Relaxed surfaces of PtZn (P4/mmm)

Miller indices refer to the conventional cell with roughly a = 2.9 Å, c = 3.5 Å. A slab's termination, or an adsorbate's site, needn't be the most stable one. Unless it was free, the lattice is the bulk crystal's, which may come from another functional.

A (101) slab with H added as an adsorbate (HPt16Zn16), relaxed in RPBE with the first 16 atoms held:
33
Lattice="5.8015 4.5878 0 -5.8015 4.5878 0 0 0 20.962" pbc="T T F"
Zn -1.45 2.44 5.754
Zn 1.45 2.44 5.754
Zn -1.45 7.028 5.754
Zn 1.45 7.028 5.754
Pt 0 0.162 5.974
Pt -2.901 4.75 5.974
Pt 0 4.75 5.974
Pt 2.901 4.75 5.974
Pt -2.901 2.746 8.093
Pt 0 2.746 8.093
Pt 2.901 2.746 8.093
Pt 0 7.334 8.093
Zn -4.351 5.063 8.151
Zn -1.45 5.063 8.151
Zn 1.45 5.063 8.151
Zn 4.351 5.063 8.151
Zn -1.471 3.197 10.309
Zn 1.45 3.194 10.307
Zn -1.43 7.785 10.309
Zn 1.45 7.798 10.343
Pt -0.002 0.919 10.386
Pt -2.899 5.507 10.386
Pt 0.003 5.521 10.374
Pt 2.897 5.521 10.374
Pt -0.031 3.483 12.469
Pt 2.932 3.483 12.469
Pt -2.897 3.494 12.578
Pt -0.004 8.082 12.578
Zn -1.449 1.209 12.74
Zn 1.45 1.256 12.697
Zn 1.45 5.71 12.676
Zn -1.452 5.796 12.74
H 1.45 7.791 13.578

A (101) slab with H added as an adsorbate (HPt16Zn16), relaxed in RPBE with the first 16 atoms held:
33
Lattice="5.8015 4.5878 0 -5.8015 4.5878 0 0 0 20.962" pbc="T T F"
Zn -1.45 2.44 5.754
Zn 1.45 2.44 5.754
Zn -1.45 7.028 5.754
Zn 1.45 7.028 5.754
Pt 0 0.162 5.974
Pt -2.901 4.75 5.974
Pt 0 4.75 5.974
Pt 2.901 4.75 5.974
Pt -2.901 2.746 8.093
Pt 0 2.746 8.093
Pt 2.901 2.746 8.093
Pt 0 7.334 8.093
Zn -4.351 5.063 8.151
Zn -1.45 5.063 8.151
Zn 1.45 5.063 8.151
Zn 4.351 5.063 8.151
Zn -1.446 3.196 10.32
Zn 1.446 3.196 10.32
Zn -1.442 7.775 10.308
Zn 1.442 7.775 10.308
Pt 0 0.93 10.38
Pt -2.898 5.522 10.38
Pt 0 5.454 10.392
Pt 2.898 5.522 10.38
Pt -2.921 3.532 12.486
Pt 2.921 3.532 12.486
Pt 0 8.111 12.483
Pt 0 3.551 12.596
Zn -1.466 1.248 12.689
Zn 1.466 1.248 12.689
Zn -1.447 5.844 12.729
Zn 1.447 5.844 12.729
H 0 2.984 14.088

A (101) slab with S added as an adsorbate (Pt16SZn16), relaxed in RPBE with the first 16 atoms held:
33
Lattice="5.8015 4.5878 0 -5.8015 4.5878 0 0 0 20.962" pbc="T T F"
Zn -1.45 2.44 5.754
Zn 1.45 2.44 5.754
Zn -1.45 7.028 5.754
Zn 1.45 7.028 5.754
Pt 0 0.162 5.974
Pt -2.901 4.75 5.974
Pt 0 4.75 5.974
Pt 2.901 4.75 5.974
Pt -2.901 2.746 8.093
Pt 0 2.746 8.093
Pt 2.901 2.746 8.093
Pt 0 7.334 8.093
Zn -4.351 5.063 8.151
Zn -1.45 5.063 8.151
Zn 1.45 5.063 8.151
Zn 4.351 5.063 8.151
Zn -1.412 3.203 10.301
Zn -1.489 7.791 10.301
Zn 1.45 7.774 10.295
Pt 0.028 0.945 10.395
Zn 1.45 3.218 10.372
Pt -2.929 5.533 10.395
Pt -0.025 5.5 10.369
Pt 2.926 5.5 10.369
Pt -2.853 3.48 12.445
Pt -0.048 8.067 12.445
Pt -0.004 3.651 12.605
Pt 2.905 3.651 12.605
Zn -1.422 1.268 12.69
Zn -1.479 5.855 12.69
Zn 1.45 5.919 12.679
Zn -4.351 5.563 12.818
S 1.45 2.773 14.267

A (101) slab with S added as an adsorbate (Pt16SZn16), relaxed in RPBE with the first 16 atoms held:
33
Lattice="5.8015 4.5878 0 -5.8015 4.5878 0 0 0 20.962" pbc="T T F"
Zn -1.45 2.44 5.754
Zn 1.45 2.44 5.754
Zn -1.45 7.028 5.754
Zn 1.45 7.028 5.754
Pt 0 0.162 5.974
Pt -2.901 4.75 5.974
Pt 0 4.75 5.974
Pt 2.901 4.75 5.974
Pt -2.901 2.746 8.093
Pt 0 2.746 8.093
Pt 2.901 2.746 8.093
Pt 0 7.334 8.093
Zn -4.351 5.063 8.151
Zn -1.45 5.063 8.151
Zn 1.45 5.063 8.151
Zn 4.351 5.063 8.151
Zn -1.425 3.199 10.314
Zn 1.425 3.199 10.314
Zn -1.443 7.784 10.289
Zn 1.443 7.784 10.289
Pt 0 0.931 10.413
Pt -2.922 5.532 10.402
Pt 0 5.475 10.357
Pt 2.922 5.532 10.402
Pt -2.911 3.492 12.447
Pt 2.911 3.492 12.447
Pt 0 3.683 12.545
Pt 0 8.016 12.453
Zn -1.472 5.838 12.701
Zn 1.472 5.838 12.701
Zn -4.292 5.708 12.814
Zn 4.292 5.708 12.814
S 0 2.117 14.311
